Relaxed structures from a DFT study of SiHCH3 adsorbed on Si-terminated TiSi(210) (axes b < c < a)

They can include metastable forms and reference structures, such as a clean host or a free molecule. Learned potentials proposed many of the starting structures, and made any amorphous part.

A slab (CH4Si33Ti32), relaxed in rev-vdW-DF2 with the first 36 atoms held:
70
Lattice="10.9641 0 0 -4.5495 8.8918 0 0 0 25" pbc="T T F"
Si -0.157 1.901 6
Si 4.657 3.206 6
Si -2.432 6.347 6
Si 2.382 7.652 6
Ti 2.087 3.151 6.142
Ti 6.984 4.295 6.142
Ti -0.188 7.597 6.142
Ti 4.709 8.741 6.142
Ti 1.447 0.019 6.636
Ti 6.344 1.162 6.636
Ti -0.828 4.465 6.636
Ti 4.069 5.608 6.636
Si 3.774 1.107 6.778
Si 8.588 2.413 6.778
Si 1.499 5.553 6.778
Si 6.313 6.859 6.778
Si 8.401 0.67 8.426
Si 2.251 1.975 8.426
Si 6.126 5.116 8.426
Si -0.024 6.421 8.426
Ti -0.319 1.92 8.568
Ti 4.578 3.064 8.568
Ti -2.594 6.366 8.568
Ti 2.303 7.51 8.568
Ti 7.73 3.234 9.062
Ti 1.663 4.377 9.062
Ti 5.455 7.68 9.062
Ti -0.612 8.823 9.062
Si 6.182 1.181 9.204
Si -0.907 4.322 9.204
Si 3.907 5.627 9.204
Si -3.182 8.768 9.204
Si -0.155 0.744 10.852
Si 3.72 3.885 10.852
Si -2.43 5.19 10.852
Si 1.445 8.331 10.852
Ti 8.231 0.693 11.042
Ti 2.175 1.822 11.034
Ti 5.952 5.142 11.032
Ti -0.104 6.263 11.033
Ti 5.317 1.998 11.51
Ti -0.745 3.149 11.528
Ti 3.045 6.443 11.511
Ti -3.023 7.593 11.504
Si 7.619 3.127 11.623
Si 1.52 4.352 11.641
Si 5.349 7.579 11.625
Si -0.755 8.795 11.615
Ti -0.175 0.591 13.351
Ti 3.605 3.911 13.355
Ti -2.483 5.069 13.36
Ti 1.321 8.368 13.353
Si 1.353 2.704 13.492
Si 6.176 3.91 13.516
Si -0.955 7.184 13.457
Si 3.916 8.359 13.522
Ti 2.944 0.803 13.772
Ti 7.838 1.891 13.773
Ti 5.605 6.347 13.771
Ti 0.673 5.262 13.852
Si 5.231 1.833 14.195
Si -0.9 3.045 14.175
Si 2.981 6.277 14.186
Si -3.189 7.627 14.184
Si -1.307 4.925 15.566
H 0.185 5.524 15.685
C -1.631 4.637 17.403
H 8.381 4.106 17.533
H -0.82 4.058 17.867
H -1.705 5.611 17.911

A slab (CH4Si33Ti32), relaxed in rev-vdW-DF2 with the first 36 atoms held:
70
Lattice="10.9641 0 0 -4.5495 8.8918 0 0 0 25" pbc="T T F"
Si -0.157 1.901 6
Si 4.657 3.206 6
Si -2.432 6.347 6
Si 2.382 7.652 6
Ti 2.087 3.151 6.142
Ti 6.984 4.295 6.142
Ti -0.188 7.597 6.142
Ti 4.709 8.741 6.142
Ti 1.447 0.019 6.636
Ti 6.344 1.162 6.636
Ti -0.828 4.465 6.636
Ti 4.069 5.608 6.636
Si 3.774 1.107 6.778
Si 8.588 2.413 6.778
Si 1.499 5.553 6.778
Si 6.313 6.859 6.778
Si 8.401 0.67 8.426
Si 2.251 1.975 8.426
Si 6.126 5.116 8.426
Si -0.024 6.421 8.426
Ti -0.319 1.92 8.568
Ti 4.578 3.064 8.568
Ti -2.594 6.366 8.568
Ti 2.303 7.51 8.568
Ti 7.73 3.234 9.062
Ti 1.663 4.377 9.062
Ti 5.455 7.68 9.062
Ti -0.612 8.823 9.062
Si 6.182 1.181 9.204
Si -0.907 4.322 9.204
Si 3.907 5.627 9.204
Si -3.182 8.768 9.204
Si -0.155 0.744 10.852
Si 3.72 3.885 10.852
Si -2.43 5.19 10.852
Si 1.445 8.331 10.852
Ti 8.234 0.692 11.036
Ti 2.181 1.815 11.029
Ti 5.955 5.139 11.042
Ti -0.101 6.264 11.039
Ti 5.311 1.995 11.527
Ti -0.753 3.144 11.499
Ti 3.039 6.459 11.498
Ti -3.018 7.588 11.511
Si 7.618 3.133 11.626
Si 1.524 4.344 11.616
Si 5.351 7.578 11.631
Si -0.757 8.784 11.644
Ti 1.338 8.284 13.34
Ti -0.207 0.62 13.354
Si 1.296 2.706 13.436
Ti 3.58 3.897 13.367
Ti -2.476 5.058 13.355
Si 6.198 3.904 13.524
Si -0.972 7.153 13.522
Si 3.914 8.347 13.519
Ti 7.933 1.904 13.76
Ti 0.673 5.269 13.763
Ti 5.603 6.338 13.775
Ti 2.959 0.823 13.858
Si 5.384 1.738 14.192
Si -0.896 3.183 14.198
Si 2.978 6.263 14.188
Si -3.208 7.618 14.198
Si 3.659 2.719 15.583
H 2.805 1.368 15.724
C 4.157 2.954 17.39
H 4.928 3.734 17.455
H 4.538 2.022 17.828
H 3.28 3.285 17.967
